Relaxed structures from a DFT study of an O vacancy holding one H in amorphous In-Ga-Zn oxide (In:Ga:Zn = 1:4:1)

They can include metastable forms and reference structures, such as a clean host or a free molecule. Learned potentials proposed many of the starting structures, and made any amorphous part.

A periodic cell (Ga48HIn12O101Zn12, charge +1), relaxed in r2SCAN:
174
Lattice="12.8658 0 0 0 12.8658 0 0 0 12.8658" pbc="T T T"
O 10.191 1.864 0.068
Ga 0.156 7.489 0.207
Zn 8.391 9.984 0.191
O 12.56 3.594 0.449
O 9.188 11.992 0.356
O 7.286 1.999 0.492
Ga 9.795 6.51 0.505
In 6.516 7.18 0.623
O 0.035 9.306 0.556
Ga 4.049 11.552 0.607
O 4.098 0.737 0.699
Ga 8.746 0.863 0.698
Zn 4.59 4.669 0.73
Ga 7.875 3.867 0.779
O 6.466 9.436 0.804
O 9.562 4.674 0.948
O 1.85 7.212 0.907
O 2.167 11.737 0.975
O 11.595 6.723 1.083
Ga 11.46 2.312 1.285
In 1.974 0.992 1.365
Ga 5.659 1.554 1.378
O 6.576 5.119 1.483
Zn 12.267 5.007 1.713
O 12.743 1.072 1.772
O 9.311 9.898 1.869
O 3.058 4.791 1.951
Ga 9.878 11.633 2.214
O 9.128 6.824 2.329
Ga 12.518 9.662 2.305
O 5.167 3.029 2.355
Ga 2.084 6.25 2.448
Ga 5.695 9.647 2.446
O 4.368 10.985 2.419
O 11.786 11.365 2.441
O 9.445 0.621 2.465
O 5.508 7.811 2.536
O 6.453 0.458 2.627
O 8.063 3.308 2.731
O 11.125 3.296 2.838
O 2.415 2.189 2.948
Ga 9.56 8.453 2.912
Zn 2.478 10.978 2.858
In 9.485 4.878 3.136
O 0.536 5.564 3.12
Ga 12.768 12.739 3.158
Ga 3.623 3.637 3.295
Ga 6.449 4.24 3.271
O 1.236 9.617 3.287
O 11.344 8.692 3.388
O 1.692 12.608 3.625
O 2.926 7.263 3.807
In 8.06 1.45 3.873
Ga 4.734 6.826 3.862
O 6.444 10.554 3.886
O 4.888 5.036 3.96
Ga 5.805 12.319 4.024
O 9.56 11.294 4.168
Ga 11.298 2.354 4.443
O 7.691 5.373 4.382
O 8.459 8.626 4.405
O 11.78 0.537 4.544
Ga 2.677 1.161 4.498
O 10.591 5.648 4.724
Ga 1.938 8.629 4.728
Ga 8.033 10.455 4.838
O 4.423 0.403 4.88
O 6.601 2.843 4.912
O 3.549 2.897 5.03
Ga 7.655 7.103 5.035
In 12.716 5.593 5.082
O 7.274 12.791 5.128
O 9.622 2.201 5.183
Ga 11.759 8.842 5.157
O 12.483 3.374 5.35
O 5.834 7.452 5.251
O 0.374 7.721 5.261
Ga 10.788 12.009 5.326
Ga 5.086 2.086 5.617
O 12.063 10.65 5.594
Zn 7.499 4.159 6.05
O 1.649 4.887 6.058
O 1.77 1.385 6.196
Ga 1.103 3.122 6.369
Ga 10.037 5.724 6.503
H 2.762 7.634 6.534
O 8.462 6.776 6.683
O 10.812 8.412 6.653
Ga 2.975 10.017 6.735
O 8.095 10.49 6.652
O 1.625 11.324 6.694
Ga 5.044 8.018 6.787
O 4.859 9.845 6.756
O 3.447 7.031 6.885
O 10.111 12.598 6.894
Zn 7.985 12.585 6.964
Ga 9.628 2.366 7.055
O 9.195 4.178 7.08
O 11.786 5.906 7.092
O 6.32 4.992 7.342
Ga 0.035 10.548 7.301
Ga 1.896 0.111 7.533
O 5.08 2.125 7.462
Ga 2.381 5.61 7.554
Zn 9.653 9.62 7.626
O 8.171 1.536 7.765
Ga 12.129 7.574 7.787
O 0.609 8.86 7.809
O 11.176 1.934 7.96
Ga 7.266 6.417 8.115
O 3.581 12.378 8.102
O 0.748 3.359 8.197
O 3.402 4.212 8.243
O 6.528 12.218 8.242
O 6.05 7.809 8.258
In 6.567 10.074 8.297
Ga 5.131 0.535 8.398
Ga 5.319 3.906 8.433
O 11.431 10.761 8.425
Ga 11.202 12.8 8.405
O 0.309 12.832 8.502
O 2.924 9.703 8.641
O 1.391 6.553 8.784
Ga 11.957 3.187 9.043
O 8.37 9.275 8.955
Ga 2.237 3.243 9.286
Ga 1.852 8.367 9.368
O 11.432 7.837 9.467
Ga 7.921 1.748 9.582
O 6.436 2.883 9.636
O 8.249 6.336 9.602
Ga 3.595 11.159 9.594
O 2.531 1.518 9.66
O 11.278 4.72 9.717
O 5.246 5.111 9.956
O 5.29 10.585 10.023
O 9.378 2.753 10.098
O 10.528 12.781 10.091
O 5.129 0.528 10.252
In 11.797 9.935 10.413
In 9.175 4.734 10.515
Ga 11.665 6.348 10.502
In 0.837 0.304 10.556
O 12.462 2.199 10.62
Zn 4.996 6.887 10.581
O 3.104 7.493 10.634
Zn 1.933 5.988 10.726
In 8.511 8.219 10.721
O 0.859 9.108 10.743
O 7.904 0.377 10.802
O 1.851 4.1 10.881
O 2.636 11.932 10.948
Ga 6.425 12.147 10.865
Zn 10.547 1.538 11.085
Ga 6.003 3.912 11.129
Zn 9.294 11.622 11.114
O 6.264 8.124 11.283
O 7.512 10.573 11.325
O 10.009 9.728 11.362
In 3.755 1.405 11.496
O 10.135 6.328 11.513
O 12.742 11.595 11.451
O 0.249 6.408 11.592
Ga 0.663 3.131 11.883
O 7.566 4.45 11.885
Ga 5.715 9.819 11.871
In 1.506 10.488 12.213
O 1.706 1.606 12.257
O 4.765 3.15 12.252
O 5.537 11.694 12.468
O 3.706 9.752 12.596
O 4.702 6.418 12.721
Zn 3.354 7.824 12.672
O 8.442 7.729 12.83

A periodic cell (Ga48HIn12O101Zn12, charge +1), relaxed in HSE06:
174
Lattice="12.8658 0 0 0 12.8658 0 0 0 12.8658" pbc="T T T"
O 10.217 1.842 0.084
Ga 0.15 7.488 0.218
Zn 8.361 10.014 0.212
O 9.18 11.997 0.367
O 7.301 1.999 0.508
O 12.576 3.59 0.458
Ga 9.792 6.504 0.502
In 6.52 7.19 0.629
O 0.051 9.305 0.56
Ga 4.046 11.541 0.6
O 4.117 0.736 0.686
Ga 8.763 0.869 0.72
Zn 4.597 4.675 0.734
Ga 7.875 3.87 0.78
O 6.455 9.43 0.808
O 1.838 7.194 0.918
O 9.556 4.674 0.969
O 2.172 11.742 0.966
O 11.593 6.718 1.085
Ga 11.483 2.309 1.291
In 1.985 0.981 1.357
Ga 5.669 1.553 1.384
O 6.588 5.127 1.481
Zn 12.265 5.005 1.718
O 12.765 1.074 1.783
O 9.292 9.908 1.88
O 3.06 4.782 1.957
Ga 9.879 11.633 2.223
O 5.182 3.037 2.343
O 9.136 6.83 2.324
Ga 12.521 9.671 2.302
Ga 5.691 9.652 2.449
O 4.359 10.967 2.402
O 11.788 11.371 2.437
O 9.433 0.612 2.482
Ga 2.081 6.232 2.454
O 5.512 7.818 2.542
O 6.452 0.472 2.64
O 8.065 3.314 2.744
O 11.123 3.282 2.84
O 2.458 2.157 2.93
Ga 9.553 8.458 2.906
Zn 2.474 10.982 2.853
In 9.478 4.884 3.131
O 0.541 5.545 3.13
Ga 12.775 12.739 3.161
Ga 3.639 3.625 3.284
Ga 6.454 4.246 3.266
O 1.234 9.616 3.284
O 11.334 8.708 3.376
O 1.692 12.602 3.635
O 2.927 7.258 3.798
In 8.064 1.464 3.878
O 4.895 5.039 3.943
Ga 4.734 6.825 3.854
O 6.444 10.571 3.88
Ga 5.825 12.337 4.042
O 9.568 11.29 4.176
Ga 11.297 2.35 4.445
O 7.693 5.381 4.377
O 8.452 8.625 4.399
O 11.779 0.533 4.539
Ga 2.69 1.155 4.492
O 10.596 5.618 4.713
Ga 1.921 8.61 4.716
Ga 8.036 10.456 4.826
O 4.435 0.409 4.886
O 6.597 2.845 4.916
O 3.553 2.895 5.015
Ga 7.653 7.105 5.036
In 12.717 5.578 5.082
Ga 11.751 8.836 5.142
O 7.295 12.804 5.122
O 9.63 2.182 5.191
O 5.832 7.444 5.243
O 0.354 7.708 5.229
Ga 10.793 12.009 5.331
O 12.485 3.363 5.353
Ga 5.084 2.096 5.623
O 12.06 10.638 5.583
Zn 7.488 4.171 6.048
O 1.636 4.875 6.078
O 1.779 1.382 6.185
Ga 1.095 3.11 6.379
Ga 10.034 5.7 6.485
H 2.769 7.62 6.529
O 8.079 10.493 6.635
O 8.471 6.766 6.674
O 10.812 8.437 6.651
O 4.837 9.832 6.748
Ga 2.954 9.989 6.734
O 1.606 11.3 6.707
Ga 5.043 8.011 6.774
O 3.452 7.018 6.87
O 10.134 12.586 6.906
Zn 7.982 12.59 6.964
Ga 9.631 2.361 7.059
O 9.193 4.167 7.063
O 11.774 5.92 7.069
Ga 0.023 10.501 7.281
O 6.336 4.998 7.364
Ga 1.872 0.093 7.507
O 5.079 2.132 7.464
Ga 2.393 5.603 7.555
Zn 9.616 9.607 7.612
O 8.186 1.528 7.778
Ga 12.101 7.575 7.786
O 0.608 8.825 7.787
O 11.17 1.947 7.975
Ga 7.28 6.431 8.12
O 3.55 12.396 8.113
O 0.762 3.34 8.207
O 6.071 7.824 8.223
O 6.489 12.218 8.199
O 3.41 4.219 8.264
In 6.542 10.088 8.269
Ga 5.108 0.541 8.401
Ga 5.326 3.911 8.441
O 11.478 10.778 8.438
Ga 11.223 12.807 8.415
O 0.323 0.036 8.517
O 2.917 9.692 8.637
O 1.423 6.547 8.79
O 8.338 9.306 8.951
Ga 11.971 3.186 9.053
Ga 2.243 3.253 9.304
Ga 1.848 8.361 9.374
O 11.437 7.832 9.469
Ga 7.922 1.747 9.587
O 6.431 2.874 9.638
O 8.262 6.364 9.608
Ga 3.586 11.155 9.582
O 2.563 1.549 9.716
O 11.277 4.723 9.698
O 5.269 5.113 9.963
O 5.287 10.593 10.008
O 9.358 2.764 10.127
O 10.525 12.792 10.089
O 5.121 0.523 10.253
In 11.801 9.952 10.412
In 9.169 4.746 10.508
Ga 11.653 6.345 10.502
In 0.868 0.313 10.556
O 12.472 2.205 10.63
Zn 4.973 6.872 10.618
Zn 1.909 5.994 10.73
O 3.091 7.495 10.657
In 8.461 8.272 10.722
O 0.855 9.136 10.723
O 7.886 0.348 10.769
O 1.841 4.107 10.891
O 2.627 11.912 10.936
Ga 6.407 12.133 10.857
Zn 10.555 1.55 11.086
Ga 6.018 3.908 11.127
Zn 9.288 11.629 11.112
O 6.247 8.13 11.282
O 10.008 9.74 11.326
O 7.501 10.555 11.336
O 12.754 11.613 11.439
In 3.778 1.427 11.508
O 10.149 6.279 11.533
O 0.235 6.442 11.586
Ga 0.676 3.122 11.893
O 7.576 4.437 11.883
Ga 5.699 9.815 11.871
O 4.775 3.164 12.246
In 1.499 10.5 12.201
O 1.72 1.607 12.27
O 5.529 11.68 12.459
O 3.698 9.753 12.593
O 4.71 6.435 12.744
Zn 3.34 7.826 12.688
O 8.435 7.715 12.812

A periodic cell (Ga48HIn12O101Zn12, charge +1), relaxed in r2SCAN:
174
Lattice="12.8658 0 0 0 12.8658 0 0 0 12.8658" pbc="T T T"
O 10.211 1.832 0.095
Ga 0.198 7.463 0.169
Zn 8.389 9.926 0.227
O 12.626 3.547 0.432
O 9.194 11.96 0.376
O 7.299 1.967 0.498
Ga 9.806 6.511 0.503
In 6.479 7.148 0.614
O 0.077 9.275 0.586
Ga 4.055 11.509 0.636
O 4.107 0.709 0.696
Ga 8.76 0.834 0.73
Zn 4.561 4.635 0.742
Ga 7.866 3.85 0.771
O 6.444 9.428 0.812
O 9.552 4.666 0.914
O 1.886 7.172 0.861
O 11.626 6.699 1.032
O 2.166 11.732 1.026
In 1.99 0.996 1.288
Ga 11.508 2.28 1.278
Ga 5.671 1.527 1.381
O 6.583 5.093 1.49
Zn 12.301 4.992 1.679
O 12.789 1.027 1.77
O 3 4.719 1.95
O 9.352 9.854 1.888
Ga 9.912 11.59 2.231
O 5.161 3.007 2.336
O 9.211 6.812 2.336
Ga 12.586 9.618 2.347
Ga 2.101 6.243 2.428
O 4.372 10.945 2.438
O 9.457 0.577 2.488
Ga 5.711 9.609 2.478
O 11.825 11.329 2.464
O 6.457 0.432 2.63
O 5.566 7.777 2.588
O 8.074 3.285 2.723
O 11.145 3.28 2.805
O 2.433 2.075 2.944
Zn 2.485 10.921 2.906
Ga 9.631 8.428 2.962
In 9.495 4.859 3.119
O 0.52 5.619 3.098
Ga 12.803 12.709 3.177
Ga 3.613 3.595 3.285
Ga 6.452 4.227 3.266
O 1.26 9.563 3.385
O 11.399 8.704 3.469
O 2.952 7.245 3.78
In 8.064 1.438 3.871
O 4.88 5.006 3.938
Ga 4.751 6.804 3.913
O 6.473 10.543 3.897
O 1.658 12.475 3.86
Ga 5.822 12.301 4.041
O 9.586 11.255 4.192
Ga 11.294 2.357 4.425
O 7.704 5.349 4.375
O 8.472 8.588 4.41
O 11.773 0.542 4.521
Ga 2.679 1.118 4.532
O 10.584 5.616 4.726
O 4.434 0.382 4.894
O 6.603 2.835 4.897
Ga 2.037 8.516 4.863
Ga 8.059 10.398 4.854
O 3.539 2.868 5.013
Ga 7.66 7.073 5.046
In 12.704 5.622 5.067
O 7.266 12.81 5.146
O 9.623 2.192 5.177
Ga 11.862 8.932 5.229
O 12.479 3.383 5.308
O 5.856 7.403 5.304
Ga 10.79 12.028 5.334
O 0.412 7.726 5.384
Ga 5.092 2.079 5.6
H 1.518 11.634 5.625
O 12.136 10.755 5.692
Zn 7.527 4.133 6.044
O 1.643 4.911 5.997
O 1.758 1.414 6.228
Ga 1.102 3.168 6.323
Ga 10.053 5.712 6.514
O 1.74 11.444 6.563
O 8.469 6.754 6.699
O 3.322 7.201 6.745
O 10.848 8.434 6.653
Ga 3.044 9.891 6.705
O 8.104 10.476 6.663
Ga 4.974 7.869 6.848
O 4.931 9.74 6.816
O 10.065 12.626 6.878
Zn 7.975 12.563 6.965
Ga 9.62 2.33 7.051
O 9.222 4.152 7.083
O 11.79 5.917 7.095
O 6.341 4.947 7.335
O 5.051 2.119 7.444
Ga 2.428 5.784 7.404
Ga 0.016 10.748 7.464
Ga 1.99 0.317 7.704
Zn 9.652 9.579 7.661
O 8.149 1.532 7.774
Ga 12.212 7.595 7.762
O 0.564 9.037 7.87
O 11.151 1.868 7.995
O 0.66 3.396 8.13
Ga 7.277 6.371 8.117
O 3.634 12.358 8.068
O 3.358 4.263 8.155
In 6.541 10.028 8.262
O 6.556 12.192 8.28
Ga 5.174 0.522 8.351
Ga 5.27 3.919 8.413
O 5.955 7.661 8.366
O 0.301 12.532 8.4
Ga 11.068 12.752 8.441
O 11.264 10.745 8.479
O 2.872 9.801 8.612
O 1.331 6.628 8.688
O 8.304 9.169 8.925
Ga 11.919 3.176 9.022
Ga 2.185 3.261 9.147
O 2.305 1.443 9.348
Ga 1.847 8.409 9.32
O 11.457 7.82 9.443
Ga 7.876 1.764 9.591
O 6.376 2.875 9.634
O 8.223 6.301 9.627
Ga 3.615 11.196 9.589
O 11.26 4.685 9.756
O 5.18 5.111 9.934
O 5.287 10.559 10.02
O 9.343 2.752 10.113
O 5.089 0.501 10.21
O 10.539 12.779 10.167
Zn 5.042 6.992 10.289
In 11.787 9.855 10.416
In 0.758 0.249 10.53
Ga 11.669 6.337 10.483
O 3.127 7.486 10.529
O 12.455 2.162 10.591
In 9.164 4.73 10.557
Zn 1.933 5.98 10.595
In 8.485 8.195 10.733
O 7.879 0.366 10.786
O 1.863 4.066 10.775
O 0.874 9.075 10.764
Ga 6.426 12.111 10.826
O 2.623 11.982 10.93
Zn 10.514 1.565 11.101
Ga 5.947 3.938 11.117
Zn 9.298 11.599 11.169
O 6.23 8.103 11.302
O 7.515 10.551 11.341
O 9.994 9.69 11.366
In 3.777 1.339 11.497
O 10.135 6.354 11.501
O 12.736 11.539 11.457
O 0.277 6.362 11.551
Ga 0.677 3.134 11.811
O 7.525 4.426 11.88
Ga 5.717 9.808 11.877
O 1.745 1.596 12.154
O 4.729 3.119 12.229
In 1.521 10.464 12.23
O 5.502 11.683 12.434
Zn 3.379 7.768 12.574
O 3.665 9.738 12.59
O 4.684 6.368 12.756
O 8.415 7.704 12.845

A periodic cell (Ga48HIn12O101Zn12, charge +1), relaxed in HSE06:
174
Lattice="12.8658 0 0 0 12.8658 0 0 0 12.8658" pbc="T T T"
O 10.237 1.809 0.107
Ga 0.2 7.454 0.178
Zn 8.381 9.936 0.233
O 12.651 3.534 0.43
O 9.187 11.965 0.386
O 7.313 1.969 0.521
Ga 9.809 6.504 0.502
In 6.486 7.16 0.625
O 0.089 9.268 0.586
Ga 4.049 11.487 0.626
O 4.133 0.713 0.697
Ga 8.776 0.84 0.749
Ga 7.866 3.854 0.775
Zn 4.57 4.65 0.754
O 6.44 9.427 0.813
O 9.546 4.667 0.935
O 1.881 7.154 0.868
O 11.633 6.682 1.03
O 2.173 11.739 1.011
In 2.007 0.986 1.282
Ga 11.534 2.276 1.277
Ga 5.687 1.525 1.404
O 6.599 5.101 1.495
Zn 12.31 4.979 1.685
O 12.816 1.027 1.771
O 9.335 9.864 1.9
O 3.003 4.71 1.957
Ga 9.909 11.592 2.24
O 5.178 3.015 2.334
O 9.231 6.822 2.333
Ga 12.586 9.628 2.34
Ga 2.105 6.23 2.433
O 4.367 10.926 2.418
O 9.444 0.569 2.502
Ga 5.717 9.618 2.481
O 11.825 11.337 2.458
O 5.588 7.791 2.604
O 6.464 0.44 2.651
O 8.08 3.293 2.74
O 11.15 3.268 2.798
O 2.472 2.05 2.929
Zn 2.487 10.931 2.9
Ga 9.628 8.437 2.964
In 9.491 4.87 3.115
O 0.53 5.604 3.107
Ga 12.808 12.711 3.175
Ga 3.629 3.586 3.278
Ga 6.46 4.235 3.267
O 1.26 9.57 3.372
O 11.392 8.729 3.464
O 2.96 7.248 3.766
In 8.07 1.453 3.879
O 4.888 5.014 3.922
Ga 4.757 6.809 3.909
O 6.476 10.561 3.898
O 1.659 12.478 3.86
Ga 5.844 12.318 4.066
O 9.589 11.255 4.202
Ga 11.293 2.358 4.42
O 7.71 5.359 4.372
O 8.466 8.588 4.41
O 11.772 0.542 4.51
Ga 2.69 1.115 4.529
O 10.592 5.59 4.716
Ga 2.025 8.511 4.839
O 4.444 0.388 4.901
O 6.599 2.84 4.902
Ga 8.063 10.397 4.851
O 3.544 2.866 5
In 12.709 5.623 5.067
Ga 7.659 7.075 5.052
O 9.634 2.174 5.184
Ga 11.86 8.941 5.222
O 7.281 12.834 5.152
O 12.475 3.381 5.305
O 5.857 7.394 5.309
O 0.398 7.728 5.347
Ga 10.793 12.036 5.336
Ga 5.091 2.088 5.605
H 1.512 11.617 5.63
O 12.133 10.759 5.696
Zn 7.524 4.141 6.043
O 1.629 4.904 6.013
O 1.764 1.418 6.219
Ga 1.086 3.163 6.324
Ga 10.053 5.694 6.496
O 10.834 8.466 6.644
O 1.734 11.431 6.564
O 8.474 6.738 6.695
O 3.331 7.181 6.741
Ga 3.032 9.863 6.706
O 8.089 10.489 6.656
Ga 4.974 7.856 6.848
O 4.921 9.723 6.82
O 10.078 12.618 6.887
Zn 7.969 12.576 6.972
Ga 9.627 2.324 7.055
O 9.23 4.141 7.067
O 11.779 5.949 7.075
O 5.051 2.118 7.446
O 6.357 4.941 7.354
Ga 2.432 5.777 7.408
Ga 0.006 10.739 7.465
Ga 1.974 0.31 7.691
Zn 9.634 9.604 7.669
O 8.164 1.533 7.79
Ga 12.162 7.621 7.761
O 0.551 9.023 7.857
O 11.146 1.869 8.014
O 0.655 3.393 8.128
Ga 7.287 6.373 8.125
O 3.616 12.355 8.069
O 3.36 4.258 8.17
In 6.524 10.047 8.243
O 6.529 12.2 8.271
Ga 5.145 0.524 8.357
Ga 5.271 3.923 8.42
O 5.956 7.648 8.359
O 0.288 12.521 8.39
O 11.265 10.739 8.492
Ga 11.072 12.749 8.451
O 2.865 9.777 8.606
O 1.358 6.617 8.7
O 8.269 9.181 8.916
Ga 11.926 3.169 9.035
Ga 2.178 3.248 9.139
O 2.273 1.432 9.319
Ga 1.834 8.397 9.324
O 11.455 7.816 9.453
Ga 7.874 1.771 9.598
O 6.365 2.872 9.64
O 8.238 6.317 9.633
Ga 3.601 11.18 9.575
O 11.262 4.683 9.745
O 5.199 5.123 9.932
O 5.282 10.568 10.005
O 9.329 2.761 10.14
O 5.055 0.505 10.214
O 10.514 12.783 10.162
Zn 5.032 7.011 10.269
In 11.776 9.862 10.424
In 0.786 0.239 10.519
Ga 11.667 6.329 10.485
O 3.12 7.486 10.546
O 12.469 2.149 10.598
In 9.164 4.739 10.557
Zn 1.927 5.971 10.59
In 8.442 8.225 10.729
O 0.86 9.096 10.746
O 7.845 0.362 10.771
O 1.862 4.05 10.768
Ga 6.401 12.108 10.811
O 2.601 11.944 10.909
Zn 10.519 1.568 11.101
Ga 5.96 3.954 11.111
Zn 9.279 11.608 11.173
O 6.221 8.114 11.298
O 9.978 9.691 11.345
O 7.501 10.552 11.344
O 12.736 11.549 11.443
In 3.821 1.373 11.537
O 10.152 6.315 11.518
O 0.277 6.383 11.543
Ga 0.698 3.111 11.812
O 7.537 4.416 11.88
Ga 5.714 9.811 11.875
O 1.784 1.588 12.15
O 4.738 3.151 12.223
In 1.511 10.468 12.215
O 5.485 11.675 12.418
Zn 3.374 7.767 12.581
O 3.652 9.739 12.585
O 4.699 6.391 12.793
O 8.412 7.69 12.831

A periodic cell (Ga48HIn12O101Zn12, charge +1), relaxed in r2SCAN:
174
Lattice="12.8658 0 0 0 12.8658 0 0 0 12.8658" pbc="T T T"
O 8.445 7.726 0.007
O 10.175 1.879 0.08
Ga 0.197 7.466 0.145
Zn 8.446 9.907 0.242
O 12.563 3.591 0.416
O 9.241 11.982 0.384
O 7.288 1.96 0.512
Ga 9.816 6.513 0.514
In 6.52 7.162 0.65
O 0.099 9.272 0.617
Ga 4.036 11.513 0.627
O 4.106 0.706 0.727
Ga 8.762 0.845 0.725
Zn 4.635 4.656 0.652
O 1.909 7.014 0.69
Ga 7.877 3.835 0.77
O 6.461 9.416 0.831
O 9.543 4.683 0.935
O 11.629 6.698 1.042
O 2.159 11.725 1.032
In 1.967 0.993 1.343
Ga 11.477 2.314 1.269
Ga 5.679 1.496 1.41
O 6.566 5.081 1.458
Zn 12.251 4.992 1.72
O 12.745 1.06 1.752
O 3.081 4.606 1.79
O 9.309 9.885 1.934
Ga 2.08 6.037 2.238
O 9.206 6.828 2.349
Ga 12.519 9.677 2.338
Ga 9.88 11.625 2.255
O 5.209 2.961 2.391
O 4.37 10.931 2.427
O 11.779 11.381 2.422
O 9.44 0.61 2.493
Ga 5.721 9.618 2.491
O 6.477 0.397 2.642
H 0.544 7.61 2.627
O 5.586 7.78 2.593
O 8.069 3.303 2.732
O 11.111 3.289 2.82
O 2.417 2.155 2.941
Ga 9.591 8.446 2.99
Zn 2.523 11.037 2.959
In 9.47 4.877 3.143
O 0.64 5.269 3.12
Ga 3.633 3.584 3.246
Ga 12.769 12.738 3.161
Ga 6.442 4.223 3.268
O 11.334 8.802 3.513
O 1.161 9.859 3.481
O 2.933 7.146 3.568
O 1.674 12.639 3.668
In 8.057 1.448 3.889
O 4.854 5.017 3.895
Ga 4.722 6.811 3.888
Ga 1.381 8.075 3.888
O 6.447 10.541 3.934
Ga 5.818 12.306 4.065
O 9.565 11.291 4.216
Ga 11.284 2.352 4.428
O 7.655 5.385 4.371
O 8.425 8.604 4.426
O 11.762 0.54 4.533
Ga 2.658 1.164 4.524
O 10.578 5.643 4.728
O 4.418 0.386 4.896
O 6.608 2.848 4.922
Ga 8.048 10.421 4.876
O 3.551 2.891 5.005
In 12.685 5.538 5.066
Ga 7.581 7.104 5.061
O 9.616 2.204 5.185
O 7.262 12.81 5.165
O 5.767 7.459 5.3
Ga 11.8 8.933 5.284
O 12.458 3.354 5.357
O 0.351 7.692 5.353
Ga 10.797 12.025 5.362
Ga 5.085 2.085 5.593
O 12.102 10.733 5.725
O 1.642 4.919 6.022
Zn 7.525 4.167 6.054
O 1.774 1.432 6.23
Ga 1.11 3.174 6.346
Ga 10.054 5.782 6.527
O 8.44 6.78 6.683
O 10.873 8.373 6.728
O 8.12 10.458 6.688
O 1.774 11.406 6.71
O 3.235 7.322 6.814
Ga 4.864 7.994 6.826
O 4.86 9.872 6.79
O 10.069 12.614 6.91
Zn 8.011 12.575 6.968
Ga 9.625 2.378 7.055
O 9.222 4.198 7.074
O 11.805 5.894 7.098
O 6.319 4.979 7.335
Ga 3.301 10.611 7.299
O 5.009 2.126 7.441
Ga 2.412 5.842 7.408
Ga 0.129 10.732 7.421
Ga 1.937 0.288 7.675
O 8.137 1.568 7.742
Zn 9.726 9.592 7.698
Ga 12.324 7.539 7.811
O 0.64 9.027 7.946
O 11.139 1.887 7.996
Ga 7.228 6.434 8.1
O 3.68 12.343 8.124
O 0.67 3.389 8.15
O 3.355 4.316 8.184
O 6.019 7.833 8.232
In 6.623 10.025 8.292
O 6.575 12.21 8.257
Ga 5.238 0.573 8.387
Ga 5.251 3.933 8.396
O 0.266 12.635 8.444
Ga 11.117 12.745 8.447
O 11.357 10.743 8.465
O 1.276 6.636 8.702
Ga 11.918 3.183 9.021
O 8.405 9.254 9.003
O 2.937 9.965 9.004
Ga 2.2 3.262 9.156
O 2.346 1.439 9.347
O 11.461 7.81 9.442
Ga 1.894 8.444 9.371
Ga 7.896 1.759 9.558
O 6.306 2.764 9.603
O 8.202 6.326 9.596
O 11.231 4.694 9.732
O 5.276 5.092 9.934
Ga 3.776 11.389 9.926
O 9.338 2.766 10.076
O 5.423 10.586 10.073
O 5.004 0.368 10.241
O 10.521 12.788 10.161
In 11.837 9.822 10.375
In 0.756 0.305 10.549
In 9.147 4.744 10.504
Ga 11.641 6.329 10.481
Zn 5.053 6.889 10.527
O 3.138 7.431 10.511
O 12.443 2.19 10.605
Zn 1.879 5.983 10.606
In 8.567 8.17 10.745
O 7.88 0.426 10.813
O 1.87 4.066 10.785
O 0.882 8.989 10.866
Ga 6.506 12.12 10.911
Zn 10.496 1.581 11.091
Ga 5.992 3.855 11.086
O 2.652 12.134 11.142
Zn 9.402 11.561 11.205
O 6.309 8.119 11.278
O 10.08 9.657 11.411
O 7.602 10.584 11.419
O 12.768 11.527 11.389
In 3.74 1.358 11.541
O 10.095 6.368 11.489
O 0.222 6.304 11.562
Ga 0.663 3.171 11.835
O 7.552 4.371 11.859
Ga 5.805 9.802 11.9
O 1.716 1.642 12.206
O 4.751 3.104 12.207
In 1.495 10.474 12.262
Zn 3.374 7.807 12.54
O 3.663 9.756 12.548
O 5.527 11.671 12.473
O 4.743 6.419 12.679
